Relaxed point defects in Ti2N (P42/mnm)

Each is one defect in a periodic cell, named by the atoms that it adds and removes. Nearby atoms may have rearranged, and its site needn't be the most stable one. Unless it was free, the lattice is the bulk crystal's, which may come from another functional.

Cu in place of one Ti atom (CuN24Ti47), relaxed in r2SCAN:
72
Lattice="-9.871 0 0 4.9355 4.9355 9.0654 0 19.742 18.1308" pbc="T T T"
Ti -5.961 1.01 1.517
Ti -1.001 1.007 1.479
N -2.466 2.47 4.533
N 2.474 2.474 4.544
Ti -3.934 3.935 4.546
Ti 1.005 3.937 4.54
Ti -6.389 3.482 6.049
N -0.011 4.947 6.045
Ti -8.41 6.407 6.046
Ti -3.453 6.418 6.021
Ti -1.468 3.472 6.054
N -4.914 4.957 6.078
Ti -1.026 5.945 7.548
N -2.467 7.404 7.545
Ti -5.936 5.942 7.586
N -7.419 7.403 7.554
N -4.922 4.949 9.065
Cu -3.489 6.382 9.065
Ti 1.453 6.398 9.065
Ti -6.446 8.436 9.065
Ti -1.485 8.386 9.065
N -4.939 9.841 9.065
N -0.013 9.858 9.065
N -2.467 7.404 10.586
N 2.452 7.403 10.577
Ti -3.926 8.846 10.582
Ti 0.989 8.864 10.58
Ti -5.931 10.871 10.582
Ti -1.007 10.86 10.58
Ti -1.447 8.424 12.133
Ti 3.472 8.403 12.077
N -4.924 9.86 12.085
N 0.012 9.883 12.095
Ti -3.464 11.332 12.084
Ti 1.467 11.338 12.09
Ti -5.934 10.876 13.591
Ti -1 10.872 13.611
N -7.397 12.345 13.586
N -2.466 12.341 13.598
Ti -8.866 13.808 13.591
Ti -3.934 13.806 13.585
Ti -1.464 13.339 15.12
Ti -6.382 13.36 15.063
N -4.924 14.818 15.102
N 0.011 14.795 15.111
Ti -8.4 16.267 15.112
Ti -3.468 16.274 15.106
Ti -3.947 13.799 16.616
Ti 1.01 13.781 16.614
Ti -5.943 15.795 16.616
Ti -0.995 15.806 16.614
N -7.403 17.259 16.619
N -2.467 17.275 16.625
Ti -3.478 16.264 18.131
Ti 1.463 16.259 18.131
Ti -6.37 18.231 18.131
Ti -1.483 18.259 18.131
N -4.965 19.738 18.131
N -2.467 17.275 19.636
N 2.468 17.259 19.643
Ti -3.936 18.747 19.647
Ti 1.007 18.741 19.61
Ti -1.454 18.289 21.147
Ti 3.468 18.278 21.142
N 0.022 19.764 21.119
Ti -3.475 21.213 21.15
N -4.947 19.753 21.151
Ti 1.483 21.225 21.175
Ti -1 20.743 22.65
Ti 3.937 20.747 22.671
Ti -3.929 23.677 25.717
Ti 1 23.682 25.68

Cu in place of one N atom (CuN23Ti48), relaxed in r2SCAN:
72
Lattice="-9.871 0 0 4.9355 4.9355 9.0654 0 19.742 18.1308" pbc="T T T"
Ti -5.916 1.036 1.511
Ti -1.033 1.039 1.649
N -7.406 2.476 4.534
N -2.46 2.465 4.51
Ti -8.87 3.939 4.534
Ti -3.919 3.924 4.475
N -4.938 4.943 5.947
Ti -6.42 3.49 6.038
Ti -1.446 3.463 6.013
N -0.008 4.948 6.043
Ti -3.484 6.425 6.038
Ti -8.392 6.388 6.054
Ti -5.968 5.974 7.418
N -2.457 7.429 7.527
Ti -0.981 5.971 7.557
N -7.405 7.41 7.568
N -0.027 4.939 9.067
Ti 1.492 6.375 9.067
Ti -3.426 6.576 9.067
Ti -6.37 8.384 9.067
Ti -1.443 8.436 9.067
N -9.863 9.869 9.067
N -2.457 7.429 10.606
N 2.466 7.41 10.566
Ti -3.91 8.921 10.573
Ti 1.013 8.863 10.568
Ti -5.966 10.857 10.576
Ti -0.999 10.875 10.567
Ti -1.468 8.423 12.089
Ti 3.489 8.397 12.079
N -4.943 9.885 12.09
N -0.001 9.877 12.061
Ti -3.457 11.322 12.12
Ti 1.453 11.344 12.089
Ti -5.94 10.881 13.599
Ti -1.005 10.882 13.581
N -7.406 12.347 13.599
N -2.46 12.336 13.623
Ti -8.87 13.81 13.599
Ti -3.919 13.795 13.658
Ti -1.447 13.333 15.12
Ti -6.404 13.359 15.11
N -4.936 14.813 15.137
N -0.007 14.82 15.109
Ti -8.393 16.258 15.079
Ti -3.482 16.28 15.11
Ti -3.922 13.798 16.631
Ti 1.026 13.857 16.626
Ti -5.934 15.811 16.632
Ti -1.03 15.792 16.623
N -7.371 17.248 16.607
N -2.488 17.269 16.593
N 0.002 14.839 18.132
Ti -3.495 16.255 18.132
Ti 1.428 16.344 18.132
Ti -1.636 18.238 18.132
Ti -6.468 18.319 18.132
Cu -9.591 19.466 18.132
Ti -3.981 18.721 19.639
N 2.5 17.248 19.657
N -2.488 17.269 19.671
Ti 1.096 18.651 19.996
Ti -3.456 21.194 21.144
Ti -1.485 18.296 21.161
Ti 3.489 18.269 21.185
N -4.944 19.755 21.155
Ti 1.451 21.232 21.161
N -0.002 19.75 21.251
Ti -5.94 20.752 22.665
Ti -1.005 20.753 22.683
Ti -3.839 23.587 25.333
Ti 0.955 23.657 25.691
